Relaxed surfaces of Cu2CdGeTe3S (Cm)

Miller indices refer to the conventional cell with roughly a = 8.6 Å, b = 8.6 Å, c = 7.2 Å, beta = 125.6°. A slab's termination, or an adsorbate's site, needn't be the most stable one. Unless it was free, the lattice is the bulk crystal's, which may come from another functional.

A (001) slab (3 Cd, 6 Cu, 3 Ge, 3 S and 9 Te atoms), relaxed in r2SCAN+rVV10 with the first 14 atoms held:
24
Lattice="5.9828 0 0 -0.0225 5.9827 0 0 0 31.6732" pbc="T T F"
S 3.113 3.125 11.718
Te 5.855 5.877 11.847
Cu 4.409 1.733 12.954
Cu 1.717 4.415 12.954
Te 2.99 0.146 14.382
Te 0.135 2.991 14.382
Ge 1.466 1.472 16.03
Cd 4.635 4.653 16.084
S 0.205 0.206 17.483
Te 2.947 2.958 17.612
Cu 4.791 1.496 18.719
Cu 1.478 4.797 18.719
Te 3.21 0.072 20.146
Te 0.059 3.21 20.146
Cu 1.37 4.39 8.49
Te 5.571 2.803 8.582
Te 3.16 5.973 8.582
Cd 1.562 1.612 10.26
Ge 4.381 4.397 10.276
Ge 4.491 4.505 21.794
Cd 1.625 1.63 21.898
S 3.337 3.136 23.186
Cu 1.705 4.481 23.401
Te 5.847 0.032 23.508

A (010) slab (3 Cd, 6 Cu, 3 Ge, 3 S and 9 Te atoms), relaxed in r2SCAN+rVV10:
24
Lattice="7.0856 0 0 -2.1748 6.8704 0 0 0 26.8867" pbc="T T F"
Te 2.525 0.806 6.982
Cu 0.428 0.503 8.141
Te 1.809 4.206 8.997
Ge 1.414 6.804 9.106
S 5.786 0.706 9.369
Cd -0.624 3.135 9.653
Cu 4.843 6.863 11.125
Te 2.333 0.817 11.22
Cu 2.253 3.398 11.421
Te 4.7 4.324 11.426
Te 6.22 0.856 13.443
Ge -0.935 3.483 13.443
S 1.325 3.995 13.443
Cd 1.448 6.574 13.443
Cu 2.253 3.398 15.466
Te 4.7 4.324 15.461
Te 2.333 0.817 15.667
Cu 4.843 6.863 15.762
Cd -0.624 3.135 17.233
S 5.786 0.706 17.518
Ge 1.414 6.804 17.781
Te 1.809 4.206 17.889
Cu 0.428 0.503 18.746
Te 2.525 0.806 19.905

A (001) slab (3 Cd, 6 Cu, 3 Ge, 3 S and 9 Te atoms), relaxed in r2SCAN+rVV10 with the first 12 atoms held:
24
Lattice="5.9828 0 0 -0.0225 5.9827 0 0 0 30.2459" pbc="T T F"
Cu 4.647 1.352 11.527
Cu 1.334 4.652 11.527
Te 5.898 3.065 12.954
Te 3.043 5.91 12.954
Ge 4.374 4.391 14.603
Cd 1.583 1.589 14.656
S 3.113 3.125 16.055
Te 5.855 5.877 16.184
Cu 4.409 1.733 17.292
Cu 1.717 4.415 17.292
Te 2.99 0.146 18.719
Te 0.135 2.991 18.719
Te 5.931 2.751 7.211
Te 2.729 5.941 7.211
Ge 1.344 1.349 8.828
Cd 4.496 4.512 8.826
S 0.07 0.07 10.296
Te 2.809 2.82 10.454
Ge 1.746 1.752 20.455
Cd 4.501 4.518 20.5
S 0.277 0.278 21.499
Cu 4.826 1.749 22.183
Cu 1.731 4.832 22.183
Te 3.666 3.679 23.088

A (021) slab (4 Cd, 8 Cu, 4 Ge, 4 S and 12 Te atoms), relaxed in r2SCAN+rVV10 with the first 16 atoms held:
32
Lattice="7.1556 0 0 -0.1206 8.4441 0 0 0 25.8522" pbc="T T F"
Cu 1.318 4.227 10.605
Cd 4.996 2.051 10.928
Ge 4.889 6.54 10.896
Cu 1.119 0.001 10.958
Te 2.369 6.368 11.543
Te 2.306 2.144 11.711
Te 6.193 4.461 11.833
S 6.034 8.344 11.756
Cu 5.903 8.413 14.019
Ge 2.439 2.283 14.311
Cd 2.425 6.237 14.342
Cu 5.704 4.187 14.373
Te 7.075 2.11 14.957
Te 6.891 6.33 15.126
Te 3.743 0.203 15.247
S 3.583 4.086 15.171
Ge 0.469 2.415 6.927
Cu 3.939 0.231 8.043
Te 5.182 2.331 8.076
Cu 3.608 4.246 8.139
Cd 0.418 6.277 8.146
Te 4.811 6.429 8.24
Te 1.504 0.367 8.408
S 1.455 4.058 8.358
Cu 3.435 4.219 17.467
Ge 6.982 6.487 17.744
Cd 6.94 2.061 17.846
Cu 3.112 8.405 17.783
S 0.939 8.311 18.44
Te 4.475 6.338 18.533
Te 4.277 2.124 18.678
Te 1.149 4.432 18.7

A (10-1) slab (4 Cd, 8 Cu, 4 Ge, 4 S and 12 Te atoms), relaxed in r2SCAN+rVV10 with the first 16 atoms held:
32
Lattice="7.2063 0 0 0 8.4769 0 0 0 25.6115" pbc="T T F"
Ge 1.5 4.238 10.568
Cd 1.704 0 10.75
Cu 5.07 1.9 10.845
Cu 5.07 6.577 10.845
Te 4.024 4.238 11.297
S 4.124 0 11.644
Te 0.264 2.224 11.666
Te 0.264 6.253 11.666
Ge 4.034 0 13.945
Cd 4.238 4.238 14.128
Cu 0.398 2.338 14.223
Cu 0.398 6.139 14.223
Te 6.558 0 14.674
Te 2.798 2.015 15.044
S 6.658 4.238 15.022
Te 2.798 6.462 15.044
Ge 6.095 0 6.695
Te 1.349 0 7.871
Cu 2.478 2.227 7.957
Cd 6.272 4.238 8.006
Cu 2.478 6.25 7.957
Te 4.945 1.883 8.244
S 1.59 4.238 8.245
Te 4.945 6.594 8.244
Ge 6.627 4.238 17.344
Cd 6.915 0 17.587
Cu 2.969 1.932 17.613
Cu 2.969 6.545 17.613
Te 1.896 4.238 18.176
S 2.111 0 18.258
Te 5.408 2.232 18.451
Te 5.408 6.245 18.451
